Relaxed structures from a DFT study of these cases:
- the close-packed steps (A and B in turn) on the (0001) surface of Co (P63/mmc); unreconstructed, one layer high, from the vicinal (01-16) surface with terraces 6.4 Å wide
- the (01-16) surface of Co (P63/mmc); unreconstructed, vicinal to (0001)

They can include metastable forms, forms that only their symmetry keeps from distorting, and reference structures, such as a clean host or a free molecule. Many lattices were held, and may come from another functional.

A slab (54 Co atoms, net moment 87.2 μB), relaxed in PBEsol:
54
Lattice="2.4539 0 0 0 13.3518 0 0 0 28.6" pbc="T T F"
Co 1.227 3.339 6.115
Co 1.227 10.697 6.321
Co 0 5.341 6.697
Co 0 12.705 6.883
Co 1.227 7.366 7.289
Co 1.227 1.37 7.417
Co 0 9.38 7.846
Co 0 3.411 8.114
Co 1.227 11.439 8.513
Co 1.227 5.442 8.731
Co 0 0.131 9.13
Co 0 7.47 9.349
Co 1.227 2.134 9.773
Co 1.227 9.503 9.979
Co 0 4.164 10.435
Co 0 11.531 10.63
Co 1.227 6.2 11.051
Co 1.227 0.202 11.246
Co 0 8.233 11.667
Co 0 2.23 11.879
Co 1.227 10.266 12.293
Co 1.227 4.264 12.521
Co 0 12.297 12.927
Co 0 6.294 13.146
Co 1.227 0.971 13.564
Co 1.227 8.325 13.765
Co 0 2.993 14.2
Co 0 10.358 14.4
Co 1.227 5.027 14.835
Co 1.227 12.38 15.036
Co 0 7.058 15.454
Co 0 1.055 15.673
Co 1.227 9.088 16.079
Co 1.227 3.086 16.307
Co 0 11.122 16.721
Co 0 5.119 16.933
Co 1.227 13.15 17.354
Co 1.227 7.152 17.549
Co 0 1.821 17.97
Co 0 9.187 18.165
Co 1.227 3.849 18.621
Co 1.227 11.218 18.827
Co 0 5.882 19.251
Co 0 13.221 19.47
Co 1.227 7.91 19.869
Co 1.227 1.912 20.087
Co 0 9.94 20.486
Co 0 3.972 20.754
Co 1.227 11.982 21.183
Co 1.227 5.986 21.311
Co 0 0.647 21.717
Co 0 8.01 21.903
Co 1.227 2.654 22.279
Co 1.227 10.013 22.485

A slab (40 Co atoms, net moment 65.3 μB), relaxed in PBEsol:
40
Lattice="2.4539 0 0 0 13.3518 0 0 0 24.2" pbc="T T F"
Co 1.84 10.44 6.11
Co 1.84 4.454 6.328
Co 0.613 12.448 6.693
Co 0.613 6.458 6.891
Co 1.84 1.123 7.289
Co 1.84 8.475 7.429
Co 0.613 3.14 7.856
Co 0.613 10.52 8.112
Co 1.84 5.196 8.523
Co 1.84 12.552 8.727
Co 0.613 7.235 9.141
Co 0.613 1.224 9.349
Co 1.84 9.24 9.778
Co 1.84 3.255 9.985
Co 0.613 11.272 10.438
Co 0.613 5.278 10.647
Co 1.84 13.303 11.057
Co 1.84 7.302 11.257
Co 0.613 1.984 11.676
Co 0.613 9.333 11.889
Co 1.84 4.019 12.311
Co 1.84 11.367 12.524
Co 0.613 6.05 12.943
Co 0.613 0.049 13.143
Co 1.84 8.074 13.553
Co 1.84 2.08 13.762
Co 0.613 10.097 14.215
Co 0.613 4.112 14.422
Co 1.84 12.128 14.851
Co 1.84 6.117 15.059
Co 0.613 0.8 15.473
Co 0.613 8.156 15.677
Co 1.84 2.832 16.088
Co 1.84 10.212 16.344
Co 0.613 4.876 16.771
Co 0.613 12.229 16.911
Co 1.84 6.894 17.309
Co 1.84 0.904 17.507
Co 0.613 8.898 17.872
Co 0.613 2.912 18.09
